Relaxed surfaces of GeNi2Cu2Zn3 (Pn-3m)

Miller indices refer to the conventional cell with roughly a = 5.8 Å. A slab's termination, or an adsorbate's site, needn't be the most stable one. Unless it was free, the lattice is the bulk crystal's, which may come from another functional.

A (110) slab (12 Cu, 6 Ge, 12 Ni and 18 Zn atoms), relaxed in r2SCAN with the first 16 atoms held:
48
Lattice="5.7942 0 0 0 8.1943 0 0 0 24.3829" pbc="T T F"
Ni 1.449 0 11.167
Cu 4.346 0 11.167
Zn 0 2.049 11.167
Zn 2.897 2.049 11.167
Ni 1.449 4.097 11.167
Cu 4.346 4.097 11.167
Zn 0 6.146 11.167
Zn 2.897 6.146 11.167
Ge 0 0 13.216
Zn 2.897 0 13.216
Cu 1.449 2.049 13.216
Ni 4.346 2.049 13.216
Zn 0 4.097 13.216
Ge 2.897 4.097 13.216
Cu 1.449 6.146 13.216
Ni 4.346 6.146 13.216
Zn 0.044 1.987 6.922
Zn 2.853 2.11 6.922
Zn 2.853 6.084 6.922
Zn 0.044 6.207 6.922
Cu 4.283 0 7.121
Cu 4.408 4.097 7.121
Ni 1.55 0 7.279
Ni 1.347 4.097 7.279
Zn 5.778 0 9.121
Cu 1.449 2.049 9.098
Ni 4.346 2.049 9.083
Zn 2.913 4.097 9.121
Cu 1.449 6.146 9.098
Ni 4.346 6.146 9.083
Ge 2.919 0 9.172
Ge 5.772 4.097 9.172
Ni 1.421 0 15.224
Ni 1.476 4.097 15.224
Cu 4.332 0 15.263
Zn 2.885 2.021 15.266
Zn 0.012 2.076 15.266
Cu 4.36 4.097 15.263
Zn 0.012 6.118 15.266
Zn 2.885 6.174 15.266
Ni 4.346 2.049 17.213
Ni 4.346 6.146 17.213
Zn 5.787 0 17.319
Cu 1.449 2.049 17.294
Zn 2.905 4.097 17.319
Cu 1.449 6.146 17.294
Ge 2.967 0 17.476
Ge 5.724 4.097 17.476

A (211) slab (20 Cu, 10 Ge, 20 Ni and 30 Zn atoms), relaxed in r2SCAN:
80
Lattice="8.1943 0 0 0 10.0359 0 0 0 25.9675" pbc="T T F"
Zn 6.038 0.019 7.248
Zn 6.088 4.968 7.206
Cu 6.188 7.44 7.42
Ni 6.227 2.456 7.462
Ge 0.046 3.422 8.122
Zn 4.104 3.421 8.103
Ge 0.122 8.405 8.119
Zn 4.032 8.415 8.121
Cu 4.058 0.942 8.326
Cu 8.156 0.876 8.267
Ni 8.148 5.894 8.341
Ni 4.253 5.913 8.488
Cu 2.062 4.438 9.122
Zn 2.107 6.897 9.058
Zn 1.964 1.893 9.266
Ni 2.054 9.419 9.322
Ni 6.102 9.146 9.532
Zn 6.128 1.622 9.622
Cu 6.196 4.134 9.552
Zn 6.24 6.67 9.654
Cu 0.176 7.542 10.534
Ge 4.064 0.003 10.609
Ni 3.966 2.529 10.564
Zn 0.082 4.988 10.619
Ge 4.03 4.982 10.624
Cu 4.051 7.529 10.599
Zn 0.01 10.009 10.592
Ni 8.144 2.469 10.751
Cu 2.023 0.945 11.73
Zn 6.044 3.236 11.806
Zn 1.983 3.445 11.753
Ni 6.112 5.706 11.831
Ni 2.085 5.954 11.785
Zn 6.193 8.246 11.767
Zn 2.088 8.457 11.821
Cu 6.172 0.698 11.858
Ge 0.01 6.698 12.903
Zn 4.102 1.658 12.958
Cu 4.041 4.182 12.984
Cu 8.066 4.182 12.984
Zn 4.102 6.706 13.01
Ni 4.203 9.2 12.984
Ni 8.179 9.2 12.984
Ge 0.01 1.665 13.065
Ni 6.112 2.657 14.137
Cu 6.172 7.665 14.11
Zn 2.088 9.942 14.146
Zn 6.193 0.118 14.201
Ni 2.085 2.409 14.182
Zn 1.983 4.918 14.215
Zn 6.044 5.127 14.161
Cu 2.023 7.418 14.238
Ni 8.144 5.894 15.217
Zn 0.082 3.375 15.349
Ge 4.03 3.382 15.344
Cu 0.176 0.821 15.433
Cu 4.051 0.834 15.368
Ni 3.966 5.835 15.404
Zn 0.01 8.391 15.375
Ge 4.064 8.36 15.358
Zn 6.24 1.694 16.313
Zn 6.128 6.742 16.346
Cu 6.196 4.229 16.415
Ni 6.102 9.253 16.435
Ni 2.054 8.981 16.645
Zn 1.964 6.47 16.701
Cu 2.062 3.925 16.845
Zn 2.107 1.466 16.91
Ni 4.253 2.451 17.479
Ni 8.148 2.469 17.626
Cu 4.058 7.422 17.641
Cu 8.156 7.488 17.701
Ge 0.046 4.941 17.846
Ge 0.122 9.994 17.849
Zn 4.032 9.984 17.846
Zn 4.104 4.942 17.864
Cu 6.188 0.923 18.548
Ni 6.227 5.907 18.506
Zn 6.038 8.344 18.719
Zn 6.088 3.395 18.761

A (321) slab (28 Cu, 14 Ge, 28 Ni and 42 Zn atoms), relaxed in r2SCAN with the first 40 atoms held:
112
Lattice="10.0359 0 0 3.3453 12.517 0 0 0 24.98" pbc="T T F"
Zn 0 0 10.941
Ni 2.509 0 10.941
Zn 5.018 0 10.941
Cu 7.527 0 10.941
Ge 1.673 6.259 10.941
Cu 4.182 6.259 10.941
Ge 6.691 6.259 10.941
Ni 9.2 6.259 10.941
Ni 2.509 4.023 11.716
Zn 5.018 4.023 11.716
Cu 7.527 4.023 11.716
Zn 10.036 4.023 11.716
Cu 4.182 10.282 11.716
Zn 6.691 10.282 11.716
Ni 9.2 10.282 11.716
Zn 11.709 10.282 11.716
Cu 0.836 1.788 12.49
Ge 3.345 1.788 12.49
Ni 5.854 1.788 12.49
Ge 8.363 1.788 12.49
Ni 2.509 8.047 12.49
Zn 5.018 8.047 12.49
Cu 7.527 8.047 12.49
Zn 10.036 8.047 12.49
Zn 3.345 5.811 13.264
Ni 5.854 5.811 13.264
Zn 8.363 5.811 13.264
Cu 10.872 5.811 13.264
Zn 5.018 12.07 13.264
Cu 7.527 12.07 13.264
Zn 10.036 12.07 13.264
Ni 12.545 12.07 13.264
Zn 1.673 3.576 14.039
Cu 4.182 3.576 14.039
Zn 6.691 3.576 14.039
Ni 9.2 3.576 14.039
Ge 3.345 9.835 14.039
Ni 5.854 9.835 14.039
Ge 8.363 9.835 14.039
Cu 10.872 9.835 14.039
Zn 3.324 11.007 7.136
Zn 8.297 11.059 7.106
Cu 10.807 11.008 7.308
Ni 5.779 10.966 7.437
Zn 6.798 8.795 7.709
Zn 11.763 8.755 7.708
Ge 5.03 2.631 7.926
Ge 10.087 2.657 7.927
Cu 4.257 8.85 7.908
Ni 9.278 9.007 8.04
Ni 2.49 2.622 8.093
Cu 7.501 2.641 8.064
Zn 3.541 0.442 8.349
Zn 8.536 0.442 8.435
Cu 1.054 0.428 8.482
Zn 5.083 6.626 8.496
Zn 10.107 6.729 8.45
Ni 6.038 0.391 8.574
Cu 7.617 6.705 8.684
Ni 2.574 6.744 8.831
Zn 3.598 4.528 9.144
Cu 11.148 4.555 9.221
Zn 8.598 4.504 9.262
Ni 6.097 4.512 9.378
Cu 7.462 10.712 9.431
Ni 12.46 10.737 9.426
Ge 4.95 10.719 9.512
Ge 9.989 10.724 9.514
Zn 1.48 2.237 10.212
Cu 3.983 2.211 10.193
Zn 6.508 2.213 10.219
Ni 9 2.193 10.241
Zn 3.369 8.535 10.195
Ni 5.872 8.478 10.154
Zn 8.369 8.49 10.21
Cu 10.901 8.489 10.15
Ni 2.538 1.364 14.73
Zn 6.789 7.598 14.715
Zn 11.81 7.601 14.708
Zn 5.037 1.289 14.82
Cu 7.512 1.338 14.816
Zn 10.067 1.32 14.794
Cu 4.312 7.618 14.781
Ni 9.31 7.694 14.777
Ni 9.262 11.544 15.498
Cu 4.277 11.608 15.54
Zn 6.751 11.676 15.483
Zn 11.762 11.662 15.477
Ni 2.312 5.339 15.638
Cu 7.23 5.301 15.697
Ge 9.875 5.32 15.689
Ge 4.742 5.251 16.028
Ni 5.738 3.079 16.27
Cu 10.756 3.105 16.344
Ni 12.358 9.411 16.336
Zn 3.21 3.16 16.386
Zn 8.25 3.166 16.398
Cu 7.216 9.401 16.482
Zn 9.884 9.398 16.636
Ni 5.815 7.163 16.784
Cu 10.872 7.199 16.841
Zn 4.799 9.361 16.803
Ni 9.125 0.956 17.011
Zn 8.263 7.23 16.96
Zn 3.278 7.254 17.027
Cu 4.096 1.003 17.11
Ge 1.545 1.035 17.301
Ge 6.657 1.15 17.306
Cu 10.843 11.444 17.629
Ni 5.821 11.457 17.588
Zn 8.268 11.263 17.723
Zn 3.264 11.229 17.753

A (111) slab (16 Cu, 8 Ge, 16 Ni and 24 Zn atoms), relaxed in r2SCAN with the first 20 atoms held:
64
Lattice="8.1943 0 0 4.0972 7.0965 0 0 0 27.5212" pbc="T T F"
Ni 4.097 2.365 12.088
Ni 8.194 2.365 12.088
Ni 6.146 5.914 12.088
Ni 10.243 5.914 12.088
Ge 0 0 12.924
Zn 4.097 0 12.924
Zn 2.049 3.548 12.924
Zn 6.146 3.548 12.924
Cu 2.049 1.183 13.761
Cu 6.146 1.183 13.761
Cu 4.097 4.731 13.761
Cu 8.194 4.731 13.761
Ge 4.097 2.365 14.597
Zn 8.194 2.365 14.597
Zn 6.146 5.914 14.597
Zn 10.243 5.914 14.597
Ni 0 0 15.433
Ni 4.097 0 15.433
Ni 2.049 3.548 15.433
Ni 6.146 3.548 15.433
Cu 8.142 2.278 7.384
Cu 6.044 5.912 7.384
Zn 6.076 3.508 7.762
Ge 12.14 7.009 7.848
Zn 10.12 3.63 7.917
Zn 8.203 6.949 7.917
Ni 1.98 1.143 8.663
Ni 8.021 4.631 8.733
Ni 6.144 1.192 8.754
Ni 4.104 4.725 8.754
Ge 4.036 2.33 8.904
Zn 10.168 5.87 9.376
Zn 8.214 2.336 9.719
Zn 6.13 5.946 9.719
Cu 6.048 3.492 10.345
Cu 4.142 0.117 10.404
Cu 2.172 3.529 10.404
Cu 12.206 7.047 10.399
Zn 2.053 1.185 11.198
Ge 8.207 4.738 11.189
Zn 6.134 1.204 11.254
Zn 4.11 4.71 11.254
Zn 2.037 1.176 16.264
Zn 6.151 1.188 16.33
Zn 4.105 4.733 16.33
Ge 8.208 4.739 16.252
Cu 4.026 2.324 17.096
Cu 8.264 2.426 17.145
Cu 6.233 5.944 17.145
Cu 10.209 5.894 17.107
Ge 0.021 0.012 17.806
Zn 6.072 3.505 17.81
Zn 4.16 0.041 18.198
Zn 2.115 3.582 18.198
Ni 8.124 4.69 18.646
Ni 2.028 1.171 18.78
Ni 6.286 1.208 18.866
Ni 4.189 4.84 18.866
Ge 4.071 2.351 19.624
Zn 10.164 5.868 19.611
Zn 8.325 2.492 19.732
Zn 6.32 5.964 19.732
Cu 0.03 0.018 20.136
Cu 6.133 3.541 20.149
